Relaxed surfaces of GeFe3Co4 (P4/mmm)

Miller indices refer to the conventional cell with roughly a = 4.0 Å, c = 5.7 Å. A slab's termination, or an adsorbate's site, needn't be the most stable one. Unless it was free, the lattice is the bulk crystal's, which may come from another functional.

A (112) slab (20 Co, 15 Fe and 5 Ge atoms, net moment 73.1 μB), relaxed in RPBE:
40
Lattice="5.7708 0 0 0 8.1703 0 0 0 22.3378" pbc="T T F"
Ge 0 4.09 6.93
Fe 0 0.016 7.07
Fe 2.885 0.011 7.079
Fe 2.885 4.09 7.112
Co 1.414 2.03 7.214
Co 4.357 2.03 7.214
Co 1.44 6.155 7.201
Co 4.331 6.155 7.201
Co 1.447 0 9.112
Co 4.324 0 9.112
Fe 0 2.062 9.132
Ge 2.885 2.069 9.144
Fe 0 6.139 9.119
Fe 2.885 6.142 9.098
Co 1.433 4.12 9.155
Co 4.338 4.12 9.155
Co 1.45 6.136 11.149
Co 4.321 6.136 11.149
Ge 0 0.018 11.169
Fe 2.885 0.018 11.169
Co 1.45 2.071 11.189
Co 4.321 2.071 11.189
Fe 0 4.104 11.169
Fe 2.885 4.104 11.169
Co 1.447 0.037 13.226
Co 4.324 0.037 13.226
Fe 0 2.068 13.219
Fe 2.885 2.065 13.24
Co 1.433 4.087 13.183
Co 4.338 4.087 13.183
Fe 0 6.145 13.206
Ge 2.885 6.138 13.194
Co 1.44 2.052 15.137
Co 4.331 2.052 15.137
Co 1.414 6.177 15.124
Co 4.357 6.177 15.124
Fe 2.885 4.117 15.225
Fe 0 0.021 15.268
Fe 2.885 0.026 15.259
Ge 0 4.117 15.408

A (112) slab with H added as an adsorbate (40 Co, 30 Fe, 10 Ge and 1 H atoms, net moment 144.9 μB), relaxed in RPBE with the first 48 atoms held:
81
Lattice="5.7708 8.1703 0 -5.7708 8.1703 0 0 0 22.3378" pbc="T T F"
Ge 0 4.09 5.68
Ge 0 12.261 5.68
Fe 0 0.016 5.82
Fe -2.885 8.181 5.829
Fe 0 8.186 5.82
Fe 2.885 8.181 5.829
Fe -2.885 4.09 5.862
Fe 2.885 4.09 5.862
Co -1.414 2.03 5.964
Co 1.414 2.03 5.964
Co -4.331 6.155 5.951
Co -1.44 6.155 5.951
Co 1.44 6.155 5.951
Co 4.331 6.155 5.951
Co -1.414 10.201 5.964
Co 1.414 10.201 5.964
Fe -2.885 6.142 7.848
Fe 2.885 6.142 7.848
Fe 0 2.062 7.882
Co -1.433 4.12 7.905
Co 1.433 4.12 7.905
Fe 0 6.139 7.869
Co -4.324 8.17 7.862
Co -1.447 8.17 7.862
Co 1.447 8.17 7.862
Co 4.324 8.17 7.862
Ge -2.885 10.239 7.894
Fe 0 10.233 7.882
Ge 2.885 10.239 7.894
Co -1.433 12.29 7.905
Co 1.433 12.29 7.905
Fe 0 14.31 7.869
Ge 0 0.018 9.919
Co -1.45 2.071 9.939
Co 1.45 2.071 9.939
Fe -2.885 4.104 9.919
Fe 0 4.104 9.919
Fe 2.885 4.104 9.919
Co -4.321 6.136 9.899
Co -1.45 6.136 9.899
Co 1.45 6.136 9.899
Co 4.321 6.136 9.899
Fe -2.885 8.189 9.919
Ge 0 8.189 9.919
Fe 2.885 8.189 9.919
Co -1.45 10.241 9.939
Co 1.45 10.241 9.939
Fe 0 12.274 9.919
Co -1.436 4.086 11.937
Co 1.431 4.084 11.932
Ge -2.885 6.132 11.912
Ge 2.885 6.131 11.943
Co -1.431 12.255 11.932
Co 1.436 12.256 11.937
Fe 0.001 2.061 11.968
Fe -0.007 6.137 11.964
Co -4.324 8.201 11.979
Co -1.446 8.201 11.979
Co 1.441 8.195 11.976
Co 4.33 8.195 11.976
Fe -2.885 10.23 11.996
Fe -0.001 10.232 11.968
Fe 2.885 10.228 11.989
Fe 0.007 14.307 11.964
Co -1.438 2.036 13.881
Co 1.434 2.047 13.887
Co -4.309 6.158 13.878
Co -1.462 6.158 13.878
Co 1.413 6.165 13.874
Co -1.434 10.217 13.887
Co 1.438 10.206 13.881
Co -1.413 14.335 13.874
Fe 0.001 0.012 14.026
Fe 2.885 4.106 13.978
Fe -2.885 8.215 14.035
Fe -0.001 8.182 14.026
Fe 2.885 8.186 14.01
Fe 2.885 12.247 13.997
Ge -0.015 4.119 14.156
Ge 0.015 12.29 14.156
H -2.885 6.468 14.846

A (112) slab with H added as an adsorbate (40 Co, 30 Fe, 10 Ge and 1 H atoms, net moment 145.1 μB), relaxed in RPBE with the first 48 atoms held:
81
Lattice="5.7708 8.1703 0 -5.7708 8.1703 0 0 0 22.3378" pbc="T T F"
Ge 0 4.09 5.68
Ge 0 12.261 5.68
Fe 0 0.016 5.82
Fe -2.885 8.181 5.829
Fe 0 8.186 5.82
Fe 2.885 8.181 5.829
Fe -2.885 4.09 5.862
Fe 2.885 4.09 5.862
Co -1.414 2.03 5.964
Co 1.414 2.03 5.964
Co -4.331 6.155 5.951
Co -1.44 6.155 5.951
Co 1.44 6.155 5.951
Co 4.331 6.155 5.951
Co -1.414 10.201 5.964
Co 1.414 10.201 5.964
Fe -2.885 6.142 7.848
Fe 2.885 6.142 7.848
Fe 0 2.062 7.882
Co -1.433 4.12 7.905
Co 1.433 4.12 7.905
Fe 0 6.139 7.869
Co -4.324 8.17 7.862
Co -1.447 8.17 7.862
Co 1.447 8.17 7.862
Co 4.324 8.17 7.862
Ge -2.885 10.239 7.894
Fe 0 10.233 7.882
Ge 2.885 10.239 7.894
Co -1.433 12.29 7.905
Co 1.433 12.29 7.905
Fe 0 14.31 7.869
Ge 0 0.018 9.919
Co -1.45 2.071 9.939
Co 1.45 2.071 9.939
Fe -2.885 4.104 9.919
Fe 0 4.104 9.919
Fe 2.885 4.104 9.919
Co -4.321 6.136 9.899
Co -1.45 6.136 9.899
Co 1.45 6.136 9.899
Co 4.321 6.136 9.899
Fe -2.885 8.189 9.919
Ge 0 8.189 9.919
Fe 2.885 8.189 9.919
Co -1.45 10.241 9.939
Co 1.45 10.241 9.939
Fe 0 12.274 9.919
Co -1.433 4.084 11.931
Co 1.43 4.083 11.934
Ge -2.885 6.134 11.939
Ge 2.883 6.132 11.94
Co -1.433 12.268 11.948
Co 1.434 12.254 11.933
Fe 0.004 14.307 11.95
Fe -0.004 2.059 11.967
Fe 0 6.142 11.958
Co -4.335 8.198 11.984
Co -1.446 8.202 11.975
Co 1.452 8.2 11.985
Co 4.327 8.202 11.967
Fe -2.887 10.231 11.99
Fe -0.001 10.234 11.971
Fe 2.886 10.231 11.989
Co 1.428 2.035 13.879
Co -1.44 2.055 13.881
Co -4.344 6.16 13.865
Co -1.418 6.169 13.87
Co 1.407 6.159 13.871
Co -1.445 10.214 13.884
Co 1.446 10.211 13.882
Co -1.432 14.311 13.884
Fe -0.001 0.008 14.048
Fe -2.883 4.106 13.98
Fe 2.871 4.097 13.984
Fe -2.889 8.187 14.01
Fe -0.002 8.184 14.022
Fe 2.874 8.192 14.025
Ge -0.004 4.108 14.163
Ge -0.001 12.276 14.159
H 4.299 7.428 14.964

A (112) slab with H added as an adsorbate (40 Co, 30 Fe, 10 Ge and 1 H atoms, net moment 145 μB), relaxed in RPBE with the first 48 atoms held:
81
Lattice="5.7708 8.1703 0 -5.7708 8.1703 0 0 0 22.3378" pbc="T T F"
Ge 0 4.09 5.68
Ge 0 12.261 5.68
Fe 0 0.016 5.82
Fe -2.885 8.181 5.829
Fe 0 8.186 5.82
Fe 2.885 8.181 5.829
Fe -2.885 4.09 5.862
Fe 2.885 4.09 5.862
Co -1.414 2.03 5.964
Co 1.414 2.03 5.964
Co -4.331 6.155 5.951
Co -1.44 6.155 5.951
Co 1.44 6.155 5.951
Co 4.331 6.155 5.951
Co -1.414 10.201 5.964
Co 1.414 10.201 5.964
Fe -2.885 6.142 7.848
Fe 2.885 6.142 7.848
Fe 0 2.062 7.882
Co -1.433 4.12 7.905
Co 1.433 4.12 7.905
Fe 0 6.139 7.869
Co -4.324 8.17 7.862
Co -1.447 8.17 7.862
Co 1.447 8.17 7.862
Co 4.324 8.17 7.862
Ge -2.885 10.239 7.894
Fe 0 10.233 7.882
Ge 2.885 10.239 7.894
Co -1.433 12.29 7.905
Co 1.433 12.29 7.905
Fe 0 14.31 7.869
Ge 0 0.018 9.919
Co -1.45 2.071 9.939
Co 1.45 2.071 9.939
Fe -2.885 4.104 9.919
Fe 0 4.104 9.919
Fe 2.885 4.104 9.919
Co -4.321 6.136 9.899
Co -1.45 6.136 9.899
Co 1.45 6.136 9.899
Co 4.321 6.136 9.899
Fe -2.885 8.189 9.919
Ge 0 8.189 9.919
Fe 2.885 8.189 9.919
Co -1.45 10.241 9.939
Co 1.45 10.241 9.939
Fe 0 12.274 9.919
Co -1.432 4.081 11.933
Co 1.433 4.079 11.936
Ge -2.885 6.134 11.948
Ge 2.885 6.133 11.938
Co -1.433 12.249 11.936
Co 1.432 12.251 11.933
Fe 0.003 2.064 11.977
Fe -0.001 6.141 11.955
Co -4.328 8.2 11.976
Co -1.443 8.2 11.976
Co 1.443 8.203 11.977
Co 4.328 8.203 11.977
Fe -2.885 10.233 11.962
Fe -0.003 10.234 11.977
Fe 2.885 10.232 11.992
Fe 0.001 14.311 11.955
Co -1.44 2.046 13.888
Co -1.411 6.168 13.872
Co 1.416 6.172 13.868
Co 4.355 6.172 13.868
Co -4.294 10.222 13.898
Co -1.476 10.222 13.898
Co 1.44 10.216 13.888
Co 1.411 14.338 13.872
Fe -0.005 0.01 14.025
Fe -2.885 4.113 13.979
Fe 2.885 4.135 13.99
Fe -2.885 8.174 14.025
Fe 0.005 8.18 14.025
Fe 2.885 8.19 14.012
Ge 0.011 4.1 14.159
Ge -0.011 12.271 14.159
H -2.885 9.828 14.877

A (112) slab with N added as an adsorbate (40 Co, 30 Fe, 10 Ge and 1 N atoms, net moment 143.5 μB), relaxed in RPBE with the first 48 atoms held:
81
Lattice="5.7708 8.1703 0 -5.7708 8.1703 0 0 0 22.3378" pbc="T T F"
Ge 0 4.09 5.68
Ge 0 12.261 5.68
Fe 0 0.016 5.82
Fe -2.885 8.181 5.829
Fe 0 8.186 5.82
Fe 2.885 8.181 5.829
Fe -2.885 4.09 5.862
Fe 2.885 4.09 5.862
Co -1.414 2.03 5.964
Co 1.414 2.03 5.964
Co -4.331 6.155 5.951
Co -1.44 6.155 5.951
Co 1.44 6.155 5.951
Co 4.331 6.155 5.951
Co -1.414 10.201 5.964
Co 1.414 10.201 5.964
Fe -2.885 6.142 7.848
Fe 2.885 6.142 7.848
Fe 0 2.062 7.882
Co -1.433 4.12 7.905
Co 1.433 4.12 7.905
Fe 0 6.139 7.869
Co -4.324 8.17 7.862
Co -1.447 8.17 7.862
Co 1.447 8.17 7.862
Co 4.324 8.17 7.862
Ge -2.885 10.239 7.894
Fe 0 10.233 7.882
Ge 2.885 10.239 7.894
Co -1.433 12.29 7.905
Co 1.433 12.29 7.905
Fe 0 14.31 7.869
Ge 0 0.018 9.919
Co -1.45 2.071 9.939
Co 1.45 2.071 9.939
Fe -2.885 4.104 9.919
Fe 0 4.104 9.919
Fe 2.885 4.104 9.919
Co -4.321 6.136 9.899
Co -1.45 6.136 9.899
Co 1.45 6.136 9.899
Co 4.321 6.136 9.899
Fe -2.885 8.189 9.919
Ge 0 8.189 9.919
Fe 2.885 8.189 9.919
Co -1.45 10.241 9.939
Co 1.45 10.241 9.939
Fe 0 12.274 9.919
Co -1.43 4.075 11.934
Co 1.433 4.089 11.933
Ge -2.88 6.135 11.932
Co -1.433 12.267 11.945
Co 1.436 12.258 11.929
Fe 0.002 2.056 11.966
Fe -0.005 6.144 11.951
Ge 2.896 6.141 11.96
Co -4.321 8.206 11.968
Co -1.446 8.209 11.972
Co 1.442 8.205 11.966
Co 4.327 8.206 11.955
Fe -2.887 10.237 11.99
Fe 0.003 10.237 11.975
Fe 2.882 10.225 11.991
Fe 0 14.321 11.959
Co -4.332 6.174 13.848
Co 1.425 2.037 13.882
Co -1.44 2.107 13.882
Co -1.422 6.18 13.868
Co 1.392 6.181 13.857
Co -1.452 10.227 13.886
Co 1.456 10.207 13.889
Co -1.443 14.268 13.916
Fe -2.886 4.12 13.975
Fe 2.857 4.093 13.989
Fe -2.883 8.198 14.002
Fe -0.006 8.197 14.016
Fe -5.752 8.174 14.068
Fe 2.861 8.182 14.07
Ge 0.018 12.272 14.147
Ge 0.003 4.125 14.169
N 4.327 7.586 14.961

A (112) slab (40 Co, 30 Fe and 10 Ge atoms, net moment 145.2 μB), relaxed in RPBE with the first 48 atoms held:
80
Lattice="5.7708 8.1703 0 -5.7708 8.1703 0 0 0 22.3378" pbc="T T F"
Ge 0 4.09 5.68
Ge 0 12.261 5.68
Fe 0 0.016 5.82
Fe -2.885 8.181 5.829
Fe 0 8.186 5.82
Fe 2.885 8.181 5.829
Fe -2.885 4.09 5.862
Fe 2.885 4.09 5.862
Co -1.414 2.03 5.964
Co 1.414 2.03 5.964
Co -4.331 6.155 5.951
Co -1.44 6.155 5.951
Co 1.44 6.155 5.951
Co 4.331 6.155 5.951
Co -1.414 10.201 5.964
Co 1.414 10.201 5.964
Fe -2.885 6.142 7.848
Fe 2.885 6.142 7.848
Fe 0 2.062 7.882
Co -1.433 4.12 7.905
Co 1.433 4.12 7.905
Fe 0 6.139 7.869
Co -4.324 8.17 7.862
Co -1.447 8.17 7.862
Co 1.447 8.17 7.862
Co 4.324 8.17 7.862
Ge -2.885 10.239 7.894
Fe 0 10.233 7.882
Ge 2.885 10.239 7.894
Co -1.433 12.29 7.905
Co 1.433 12.29 7.905
Fe 0 14.31 7.869
Ge 0 0.018 9.919
Co -1.45 2.071 9.939
Co 1.45 2.071 9.939
Fe -2.885 4.104 9.919
Fe 0 4.104 9.919
Fe 2.885 4.104 9.919
Co -4.321 6.136 9.899
Co -1.45 6.136 9.899
Co 1.45 6.136 9.899
Co 4.321 6.136 9.899
Fe -2.885 8.189 9.919
Ge 0 8.189 9.919
Fe 2.885 8.189 9.919
Co -1.45 10.241 9.939
Co 1.45 10.241 9.939
Fe 0 12.274 9.919
Co -1.431 4.084 11.933
Co 1.431 4.084 11.933
Ge -2.886 6.132 11.942
Ge 2.886 6.132 11.942
Co -1.432 12.254 11.934
Co 1.432 12.255 11.933
Fe -0.001 2.063 11.97
Fe -0.001 6.142 11.956
Co -4.325 8.202 11.974
Co -1.447 8.202 11.974
Co 1.447 8.202 11.975
Co 4.324 8.202 11.974
Fe -2.886 10.233 11.99
Fe 0 10.233 11.97
Fe 2.886 10.233 11.99
Fe -0.001 14.312 11.958
Co -1.441 2.049 13.885
Co 1.439 2.046 13.885
Co -4.355 6.171 13.871
Co -1.415 6.173 13.872
Co 1.414 6.172 13.872
Co 4.354 6.168 13.875
Co -1.442 10.217 13.885
Co 1.442 10.217 13.885
Fe -0.001 0.016 14.02
Fe -2.885 4.114 13.977
Fe 2.883 4.111 13.978
Fe -2.886 8.191 14.009
Fe 0.001 8.187 14.019
Fe 2.885 8.19 14.011
Ge -0.001 4.112 14.164
Ge 0 12.281 14.163
